Relaxed structures from a DFT study of interstitial O in a stack of orthorhombic Hf0.5Zr0.5O2 between TiN(111) electrodes

They can include metastable forms and reference structures, such as a clean host or a free molecule. Learned potentials proposed many of the starting structures, and made any amorphous part.

A periodic cell (Hf36N60O145Ti80Zr36, net moment 2 μB), relaxed in r2SCAN:
357
Lattice="15.1531 0 0 0 10.5307 0 -2.4378 1.1262 24.9902" pbc="T T T"
Ti 8.757 0.13 -0.002
Ti 1.109 2.734 0.038
Ti 10.167 2.742 0.012
Ti 4.096 2.826 0.021
Ti 1.107 8.005 0.039
Ti 4.111 8.094 0.015
Ti 2.678 0.148 0.077
Ti 2.669 5.409 0.069
N 7.192 1.064 1.048
N 10.227 6.273 0.992
N 1.125 0.999 1.138
N 10.261 0.999 1.084
N 13.267 1.027 1.089
N 4.162 1.058 1.124
N 11.735 3.639 1.06
N 14.752 3.643 1.091
N 2.611 3.652 1.139
N 5.655 3.701 1.073
N 8.701 3.675 1.058
N 1.127 6.268 1.135
N 4.155 6.319 1.121
N 7.183 6.325 1.063
N 13.249 6.274 1.065
N 2.614 8.918 1.146
N 8.703 8.919 1.064
N 11.753 8.894 1.089
N 14.766 8.917 1.12
N 5.664 8.962 1.096
Ti 10.226 4.559 2.234
Ti 8.704 7.166 2.226
Ti 2.635 1.922 2.335
Ti 5.666 1.93 2.266
Ti 8.695 1.909 2.267
Ti 11.751 1.903 2.272
Ti 14.756 1.892 2.316
Ti 1.124 4.531 2.319
Ti 4.151 4.55 2.326
Ti 7.192 4.532 2.253
Ti 13.257 4.512 2.266
Ti 2.633 7.183 2.338
Ti 5.67 7.202 2.261
Ti 11.738 7.168 2.254
Ti 14.76 7.155 2.315
Ti 1.116 9.801 2.33
Ti 4.165 9.817 2.324
Ti 7.191 9.806 2.264
Ti 10.226 9.813 2.298
Ti 13.258 9.77 2.296
N 5.674 0.174 3.516
N 8.717 0.157 3.503
N 7.193 2.792 3.496
N 10.225 2.776 3.503
N 13.246 2.77 3.533
N 5.671 5.433 3.511
N 8.714 5.42 3.479
N 11.73 5.403 3.491
N 14.759 5.403 3.542
N 10.226 8.039 3.5
N 13.238 8.037 3.542
N 7.2 8.056 3.497
N 11.743 10.671 3.531
N 1.124 2.772 3.567
N 4.152 2.784 3.553
N 2.636 5.411 3.569
N 1.113 8.042 3.573
N 4.151 8.046 3.552
N 2.633 10.673 3.572
N 14.758 10.673 3.564
Ti 7.206 1.005 4.712
Ti 8.723 3.669 4.713
Ti 7.194 6.289 4.697
Ti 10.222 6.305 4.742
Ti 13.216 6.26 4.74
Ti 8.714 8.927 4.724
Ti 1.128 1.011 4.836
Ti 4.147 1.029 4.79
Ti 10.227 1.036 4.765
Ti 13.224 0.984 4.793
Ti -0.393 3.644 4.763
Ti 5.667 3.646 4.753
Ti 2.647 3.675 4.828
Ti 11.723 3.656 4.758
Ti 1.147 6.268 4.823
Ti 4.152 6.28 4.808
Ti -0.408 8.928 4.807
Ti 2.645 8.921 4.827
Ti 5.674 8.926 4.759
Ti 11.72 8.919 4.789
N 5.716 1.917 5.938
N 8.72 1.902 5.929
N 10.219 4.504 5.926
N 13.206 4.548 5.946
N 7.211 4.555 5.869
N 5.685 7.183 5.935
N 8.709 7.162 5.918
N 7.2 9.845 5.907
N 10.215 9.795 5.939
N -0.409 1.889 5.993
N 2.66 1.869 6.017
N 11.731 1.916 5.962
N 1.134 4.53 5.997
N 4.178 4.514 5.993
N 2.641 7.135 5.998
N -0.413 7.156 5.957
N 11.714 7.176 5.959
N 1.103 9.795 6.003
N 4.172 9.789 5.965
N 13.194 9.817 6.025
Ti 7.238 2.844 7.01
Ti -0.446 5.399 7.042
Ti 5.758 5.404 7.002
Ti 8.71 5.393 7.026
Ti 7.203 8.097 6.986
Ti 5.668 10.708 7.023
Ti 10.246 2.75 7.129
Ti 1.117 2.788 7.128
Ti 4.233 2.771 7.145
Ti 13.272 2.82 7.06
Ti 11.667 5.428 7.063
Ti 10.207 8.039 7.112
Ti 13.223 8.04 7.077
Ti 4.202 8.06 7.134
Ti -0.446 10.68 7.127
Ti 8.712 10.673 7.054
Ti 11.659 10.735 7.12
Ti 2.685 5.357 7.197
Ti 1.091 8.049 7.157
Ti 2.679 10.57 7.189
O 5.831 8.986 8.14
O 5.868 3.658 8.201
O 13.261 6.191 8.227
O 7.204 6.335 8.164
O 1.224 1.112 8.347
O -0.597 3.574 8.433
O 8.714 3.636 8.429
O 1.082 6.348 8.377
O 10.039 6.253 8.429
O 4.252 0.92 8.482
O 9.924 1.048 8.493
O -0.617 8.667 8.533
O 8.704 8.82 8.456
Zr 2.705 2.252 9.534
Zr 10.377 4.502 9.617
Zr 0.745 4.702 9.603
Zr 2.616 7.538 9.571
Zr 10.44 9.823 9.579
Zr 0.693 10.003 9.577
Zr 8.073 1.879 9.721
Zr 13.106 1.775 9.813
Zr 4.931 4.471 9.813
Zr 8.068 7.173 9.788
Zr 4.819 9.666 9.775
Zr 13.102 7.346 9.876
O 6.65 0.624 10.618
O 6.649 3.205 10.734
O 11.744 3.295 10.69
O 6.644 5.881 10.706
O 11.732 5.938 10.744
O 6.601 8.474 10.713
O 11.693 0.661 10.844
O 11.697 8.601 10.806
O 1.756 0.736 11
O 1.429 3.287 10.966
O -0.798 5.668 11.017
O 1.777 5.981 11.038
O 1.3 8.556 11.007
O 9.159 0.56 11.103
O 4.017 2.945 11.133
O 9.204 3.191 11.098
O 9.165 5.821 11.059
O -0.831 10.872 11.08
O 9.161 8.423 11.188
O 3.929 8.185 11.263
O -1.079 2.899 11.385
O 13.986 8.147 11.596
O 4.363 10.734 11.581
O 4.401 5.439 11.656
Hf 7.729 9.788 11.946
Hf 5.523 1.828 11.999
Hf 7.73 4.514 11.97
Hf 12.92 4.503 11.991
Hf 5.494 7.114 12.029
Hf 10.552 1.911 12.061
Hf 10.582 7.155 12.062
Hf 2.687 9.729 12.15
Hf 12.887 9.799 12.134
Hf 0.471 1.831 12.191
Hf 2.72 4.472 12.184
Hf 0.473 7.074 12.222
O 6.881 0.702 13.244
O 11.87 0.687 13.346
O 6.451 3.335 13.261
O 11.524 3.325 13.27
O 11.9 5.933 13.281
O 6.887 5.968 13.274
O 6.446 8.605 13.258
O 11.493 8.579 13.329
O 1.422 3.205 13.465
O 1.768 5.835 13.503
O 1.406 8.478 13.493
O 1.762 11.113 13.485
O 8.855 4.022 13.731
O 9.51 1.404 13.798
O -1.255 4.02 13.836
O 9.519 6.655 13.784
O 8.824 9.309 13.768
O -0.632 1.317 13.886
O 4.522 1.438 13.9
O 3.769 3.981 13.944
O -0.611 6.584 13.944
O 4.523 6.711 13.942
O 3.758 9.263 13.94
O -1.299 9.315 13.959
Zr 7.821 2.275 14.569
Zr 12.883 2.261 14.617
Zr 5.454 4.903 14.566
Zr 10.51 4.88 14.579
Zr 7.825 7.544 14.562
Zr 12.891 7.52 14.633
Zr 10.479 10.143 14.616
Zr 5.44 10.162 14.559
Zr 2.828 2.197 14.726
Zr 2.818 7.477 14.737
Zr 0.384 4.823 14.762
Zr 0.405 10.107 14.763
O 6.481 3.523 15.848
O 6.468 8.781 15.848
O 6.855 0.875 15.853
O 11.873 0.891 15.905
O 11.517 3.518 15.868
O 6.864 6.139 15.86
O 11.873 6.147 15.877
O 11.507 8.782 15.895
O 1.757 0.892 16.012
O 1.429 3.511 16.032
O 1.76 6.157 16.022
O 1.418 8.782 16.046
O 8.873 2.849 16.339
O 8.869 8.115 16.337
O -1.223 2.843 16.388
O 4.44 5.454 16.368
O 9.493 5.462 16.363
O -1.247 8.086 16.44
O 4.432 10.726 16.361
O 9.479 10.736 16.387
O 3.822 2.832 16.455
O -0.627 5.466 16.497
O 3.816 8.105 16.46
O -0.627 10.742 16.497
Hf 5.498 1.92 17.109
Hf 10.507 1.929 17.145
Hf 7.832 4.55 17.132
Hf 5.495 7.182 17.101
Hf 10.513 7.196 17.127
Hf 7.812 9.817 17.131
Hf 12.856 4.549 17.168
Hf 2.803 4.566 17.223
Hf 2.804 9.83 17.228
Hf 12.855 9.818 17.174
Hf 0.412 1.926 17.267
Hf 0.412 7.187 17.276
O 6.501 3.255 18.405
O 11.504 3.292 18.431
O 6.825 5.899 18.429
O 11.855 5.924 18.434
O 6.483 8.525 18.417
O 11.497 8.55 18.44
O 6.821 11.165 18.442
O 1.74 5.836 18.528
O 1.74 11.109 18.519
O 11.847 11.183 18.458
O 1.436 3.212 18.59
O 1.439 8.477 18.597
O 4.434 1.365 18.79
O 4.431 6.634 18.777
O 9.47 1.408 18.887
O -1.266 4.001 18.906
O 3.825 3.978 18.922
O 8.836 4.015 18.921
O 9.467 6.652 18.857
O -1.269 9.276 18.919
O 3.822 9.251 18.932
O 8.829 9.286 18.888
O -0.627 1.373 19.01
O -0.624 6.635 19.021
Zr 7.829 2.245 19.745
Zr 12.857 2.263 19.723
Zr 5.45 4.885 19.669
Zr 10.48 4.913 19.694
Zr 7.832 7.493 19.701
Zr 12.855 7.537 19.721
Zr 5.438 10.163 19.689
Zr 10.463 10.164 19.71
Zr 2.872 2.181 19.777
Zr 0.376 4.827 19.795
Zr 2.886 7.442 19.783
Zr 0.381 10.094 19.79
O 1.695 0.963 21.041
O 6.428 3.563 21
O 11.409 3.556 21.055
O 4.195 5.79 21.11
O 1.702 6.226 21.057
O 6.765 6.163 21.095
O 11.877 6.187 21.054
O 6.421 8.798 21.059
O 11.436 8.833 21.059
O 4.177 11.051 21.128
O 6.733 11.44 21.103
O 11.899 11.459 21.085
O 1.407 3.602 21.237
O 1.397 8.864 21.239
O 8.921 8.212 21.325
O -1.264 2.99 21.404
O 3.869 3.101 21.42
O 9.399 5.632 21.373
O -1.258 8.252 21.408
O 3.863 8.35 21.431
O 9.414 10.922 21.368
O 8.844 2.938 21.475
O -0.724 5.531 21.489
O -0.711 10.799 21.49
Hf 7.889 9.808 22.116
Hf 0.275 1.95 22.169
Hf 5.324 2.005 22.222
Hf 7.874 4.631 22.168
Hf 2.851 4.745 22.232
Hf 0.266 7.2 22.182
Hf 5.347 7.235 22.219
Hf 2.831 9.974 22.221
Hf 10.486 2.019 22.267
Hf 12.783 4.651 22.279
Hf 10.465 7.268 22.276
Hf 12.803 9.904 22.267
O 12.21 3.028 23.616
O 11.094 5.643 23.576
O 4.616 5.67 23.604
O 12.237 8.302 23.622
O 11 10.933 23.611
O 4.752 11.048 23.64
O 6.363 3.041 23.66
O 1.64 5.738 23.67
O 1.639 11.015 23.66
O 7.782 10.991 23.769
O 0.219 3.038 23.855
O 0.232 8.316 23.857
Ti 10.795 3.909 24.914
Ti 4.741 3.994 24.914
Ti 9.326 6.483 24.907
Ti 12.358 6.549 24.946
Ti 6.205 6.559 24.919
Ti 10.854 9.181 24.932
Ti 4.696 9.265 24.913
Ti 9.349 1.188 24.986
Ti 3.225 1.283 24.982
Ti 12.341 1.275 24.964
Ti 3.239 6.578 24.964
Ti 7.808 9.193 24.979

A periodic cell (Hf36N60O145Ti80Zr36, net moment 0.7 μB), relaxed in r2SCAN:
357
Lattice="15.1531 0 0 0 10.5307 0 -2.4378 1.1262 24.9902" pbc="T T T"
Ti 1.129 2.744 0.029
Ti 10.183 2.748 0.011
Ti 4.117 2.831 0.018
Ti 1.128 8.013 0.034
Ti 4.129 8.098 0.014
Ti 2.701 0.155 0.071
Ti 2.692 5.418 0.065
N 7.213 1.07 1.047
N 10.247 6.281 0.993
N 1.146 1.007 1.128
N 10.281 1.003 1.083
N 13.285 1.032 1.084
N 4.186 1.064 1.119
N 11.752 3.643 1.058
N 2.632 3.66 1.132
N 5.677 3.706 1.071
N 8.719 3.68 1.059
N 14.771 3.651 1.084
N 1.147 6.277 1.129
N 4.179 6.327 1.119
N 7.205 6.33 1.062
N 13.268 6.28 1.062
N 2.636 8.925 1.142
N 8.726 8.926 1.067
N 11.774 8.9 1.091
N 14.785 8.925 1.113
N 5.687 8.966 1.091
Ti 10.244 4.567 2.23
Ti 8.724 7.171 2.225
Ti 2.658 1.93 2.327
Ti 5.688 1.937 2.265
Ti 8.716 1.912 2.266
Ti 11.77 1.91 2.269
Ti 14.776 1.9 2.304
Ti 1.146 4.539 2.312
Ti 7.213 4.538 2.254
Ti 13.277 4.52 2.26
Ti 4.175 4.558 2.32
Ti 2.656 7.189 2.335
Ti 5.691 7.209 2.261
Ti 11.755 7.174 2.254
Ti 14.781 7.164 2.31
Ti 1.135 9.805 2.321
Ti 4.188 9.825 2.32
Ti 7.213 9.811 2.266
Ti 10.252 9.818 2.303
Ti 13.281 9.775 2.291
N 5.696 0.179 3.517
N 8.739 0.162 3.505
N 4.173 2.79 3.549
N 7.213 2.796 3.495
N 10.244 2.78 3.502
N 13.266 2.779 3.523
N 5.693 5.439 3.51
N 8.735 5.427 3.48
N 11.751 5.411 3.488
N 14.78 5.415 3.535
N 10.25 8.046 3.502
N 13.26 8.046 3.54
N 7.221 8.062 3.497
N 11.762 10.676 3.53
N 1.146 2.784 3.555
N 2.656 5.419 3.565
N 1.134 8.049 3.566
N 4.171 8.054 3.551
N 2.658 10.679 3.563
N 14.779 10.682 3.551
Ti 7.228 1.009 4.715
Ti 8.741 3.671 4.712
Ti 11.74 3.667 4.749
Ti 7.215 6.297 4.698
Ti 10.246 6.314 4.736
Ti 13.242 6.274 4.739
Ti 8.735 8.933 4.726
Ti 1.161 1.028 4.805
Ti 4.172 1.034 4.789
Ti 10.246 1.041 4.772
Ti 13.235 1.001 4.768
Ti -0.371 3.652 4.751
Ti 2.674 3.686 4.816
Ti 5.685 3.651 4.754
Ti 1.163 6.282 4.818
Ti 4.175 6.285 4.805
Ti -0.384 8.936 4.812
Ti 2.658 8.934 4.823
Ti 5.696 8.93 4.759
Ti 11.757 8.924 4.8
N 5.734 1.921 5.94
N 8.738 1.907 5.93
N 10.237 4.505 5.924
N 7.229 4.561 5.87
N 13.226 4.553 5.931
N 5.706 7.186 5.936
N 8.731 7.168 5.918
N 7.222 9.849 5.912
N 10.246 9.801 5.948
N -0.378 1.919 5.962
N 2.681 1.875 6.008
N 11.752 1.918 5.953
N 1.154 4.54 5.987
N 4.2 4.518 5.987
N 2.655 7.147 5.998
N -0.396 7.17 5.962
N 11.741 7.183 5.961
N 1.131 9.806 5.974
N 4.188 9.795 5.967
N 13.246 9.827 6.051
Ti 7.253 2.849 7.01
Ti 13.291 2.83 7.049
Ti -0.434 5.407 7.036
Ti 5.774 5.405 7.003
Ti 8.735 5.399 7.019
Ti 11.685 5.434 7.046
Ti 7.221 8.101 6.985
Ti 5.687 10.709 7.026
Ti 1.136 2.8 7.116
Ti 4.244 2.776 7.145
Ti 10.269 2.752 7.12
Ti 10.231 8.038 7.112
Ti 13.245 8.017 7.1
Ti 4.217 8.062 7.131
Ti 8.736 10.682 7.058
Ti 11.714 10.737 7.129
Ti -0.378 10.753 7.063
Ti 2.709 5.352 7.191
Ti 1.103 8.047 7.159
Ti 2.676 10.566 7.193
O 5.844 8.982 8.15
O 5.878 3.665 8.205
O 13.239 6.146 8.225
O 7.238 6.334 8.164
O 1.215 1.121 8.338
O -0.572 3.587 8.402
O 8.732 3.64 8.429
O 10.096 6.226 8.409
O 1.123 6.326 8.352
O 4.255 0.919 8.479
O 9.915 1.057 8.516
O 8.72 8.807 8.458
O -0.646 8.422 8.772
Zr 2.693 2.244 9.531
Zr 10.354 4.496 9.637
Zr 0.754 4.703 9.594
Zr 2.603 7.538 9.572
Zr 10.437 9.82 9.582
Zr 0.63 9.983 9.552
Zr 8.052 1.879 9.723
Zr 13.068 1.74 9.805
Zr 4.914 4.468 9.813
Zr 8.02 7.197 9.812
Zr 4.804 9.672 9.769
Zr 13.123 7.301 9.901
O 6.631 0.624 10.623
O 6.631 3.206 10.739
O 11.716 3.256 10.671
O 6.61 5.888 10.709
O 6.583 8.482 10.728
O 11.694 5.878 10.774
O 11.694 8.572 10.794
O 11.665 0.634 10.86
O 1.716 0.72 10.979
O 1.407 3.277 10.96
O -0.814 5.647 11.024
O 9.129 5.828 11.036
O 1.764 5.976 11.036
O 1.272 8.546 10.998
O 9.135 0.563 11.109
O 3.999 2.94 11.134
O 9.188 3.2 11.096
O -0.863 10.845 11.065
O 9.149 8.425 11.197
O 3.911 8.185 11.258
O -1.108 2.874 11.371
O 4.331 10.739 11.57
O 4.379 5.435 11.659
O 13.937 8.101 11.683
Hf 5.501 1.823 12.001
Hf 7.706 4.515 11.976
Hf 12.898 4.476 11.989
Hf 5.463 7.113 12.042
Hf 7.716 9.792 11.962
Hf 10.529 1.898 12.066
Hf 10.569 7.143 12.062
Hf 2.657 9.726 12.135
Hf 12.862 9.781 12.144
Hf 0.45 1.822 12.178
Hf 2.7 4.464 12.18
Hf 0.459 7.067 12.229
O 6.859 0.699 13.25
O 6.431 3.332 13.264
O 11.506 3.319 13.264
O 11.89 5.93 13.292
O 6.865 5.964 13.277
O 6.427 8.6 13.266
O 11.462 8.575 13.329
O 11.849 0.683 13.35
O 1.402 3.198 13.458
O 1.754 5.829 13.503
O 1.384 8.479 13.488
O 1.743 11.111 13.473
O 8.838 4.019 13.727
O 9.488 1.399 13.801
O -1.27 4.011 13.83
O 9.497 6.648 13.774
O 8.802 9.309 13.777
O -0.652 1.31 13.876
O 4.502 1.432 13.899
O 3.75 3.976 13.944
O 4.503 6.707 13.946
O 3.738 9.26 13.929
O -0.612 6.58 13.972
O -1.332 9.322 13.988
Zr 7.801 2.273 14.573
Zr 12.867 2.253 14.616
Zr 5.433 4.897 14.57
Zr 10.494 4.878 14.581
Zr 7.807 7.54 14.566
Zr 12.877 7.513 14.628
Zr 10.462 10.137 14.622
Zr 5.417 10.155 14.563
Zr 2.809 2.193 14.721
Zr 2.795 7.476 14.735
Zr 0.368 4.815 14.761
Zr 0.388 10.106 14.759
O 6.837 0.873 15.857
O 11.857 0.886 15.906
O 6.464 3.52 15.85
O 11.501 3.513 15.864
O 6.847 6.136 15.862
O 11.857 6.142 15.88
O 6.451 8.778 15.852
O 11.49 8.775 15.896
O 1.74 0.885 16.005
O 1.414 3.503 16.029
O 1.747 6.15 16.021
O 1.4 8.776 16.04
O 8.857 2.848 16.339
O 8.853 8.111 16.338
O -1.239 2.836 16.384
O 4.426 5.449 16.372
O 9.476 5.46 16.361
O -1.268 8.075 16.449
O 4.414 10.722 16.363
O 9.463 10.732 16.391
O 3.806 2.827 16.452
O -0.638 5.454 16.503
O 3.8 8.101 16.456
O -0.641 10.738 16.498
Hf 5.481 1.917 17.111
Hf 10.492 1.926 17.145
Hf 7.816 4.548 17.133
Hf 5.478 7.18 17.102
Hf 10.499 7.194 17.129
Hf 7.795 9.814 17.133
Hf 12.839 4.546 17.166
Hf 2.786 4.561 17.221
Hf 2.785 9.825 17.226
Hf 12.841 9.812 17.171
Hf 0.398 1.922 17.263
Hf 0.395 7.18 17.272
O 6.486 3.252 18.404
O 11.49 3.29 18.429
O 6.811 5.897 18.431
O 11.84 5.921 18.433
O 6.467 8.523 18.419
O 11.482 8.548 18.442
O 6.806 11.162 18.445
O 1.727 5.833 18.528
O 1.726 11.108 18.515
O 11.834 11.181 18.455
O 1.422 3.21 18.587
O 1.424 8.475 18.59
O 4.421 1.364 18.794
O 4.417 6.634 18.778
O 9.457 1.405 18.888
O -1.281 3.999 18.903
O 3.811 3.977 18.92
O 8.822 4.013 18.919
O 9.453 6.649 18.86
O -1.285 9.276 18.919
O 3.806 9.251 18.931
O 8.815 9.283 18.89
O -0.64 1.371 19.008
O -0.636 6.633 19.021
Zr 7.814 2.242 19.743
Zr 12.845 2.262 19.718
Zr 5.436 4.883 19.669
Zr 10.465 4.91 19.695
Zr 7.816 7.491 19.702
Zr 12.843 7.536 19.719
Zr 5.423 10.16 19.692
Zr 10.452 10.162 19.708
Zr 2.858 2.182 19.776
Zr 0.362 4.825 19.792
Zr 2.869 7.441 19.779
Zr 0.366 10.093 19.786
O 1.682 0.962 21.038
O 6.418 3.561 20.995
O 11.399 3.555 21.055
O 4.183 5.789 21.111
O 1.688 6.225 21.056
O 6.754 6.16 21.099
O 11.866 6.187 21.051
O 6.41 8.797 21.059
O 11.425 8.832 21.062
O 4.169 11.05 21.137
O 6.725 11.439 21.105
O 11.889 11.459 21.078
O 1.4 3.6 21.231
O 1.388 8.862 21.229
O 8.907 8.21 21.327
O -1.271 2.99 21.397
O 3.861 3.098 21.416
O 9.389 5.628 21.378
O -1.267 8.252 21.404
O 3.854 8.347 21.424
O 9.409 10.918 21.37
O 8.834 2.935 21.472
O -0.734 5.529 21.487
O -0.721 10.796 21.487
Hf 7.88 9.808 22.117
Hf 0.262 1.949 22.166
Hf 5.319 2.01 22.226
Hf 7.862 4.622 22.17
Hf 2.841 4.74 22.225
Hf 0.253 7.2 22.179
Hf 5.335 7.237 22.22
Hf 2.818 9.969 22.212
Hf 10.477 2.016 22.262
Hf 12.774 4.651 22.277
Hf 10.454 7.266 22.271
Hf 12.792 9.907 22.268
O 12.221 3.031 23.613
O 11.097 5.649 23.575
O 4.644 5.675 23.603
O 12.253 8.307 23.624
O 11.017 10.933 23.605
O 4.78 11.052 23.645
O 6.384 3.05 23.651
O 1.659 5.741 23.672
O 1.66 11.016 23.661
O 0.242 3.046 23.848
O 7.805 10.996 23.769
O 0.254 8.323 23.851
Ti 10.809 3.914 24.908
Ti 4.762 4.002 24.909
Ti 9.344 6.487 24.906
Ti 6.229 6.564 24.917
Ti 12.379 6.554 24.94
Ti 10.871 9.184 24.931
Ti 4.721 9.271 24.909
Ti 9.365 1.193 24.984
Ti 3.251 1.289 24.981
Ti 6.34 1.259 24.986
Ti 12.359 1.283 24.956
Ti 3.261 6.583 24.963
Ti 7.829 9.199 24.981
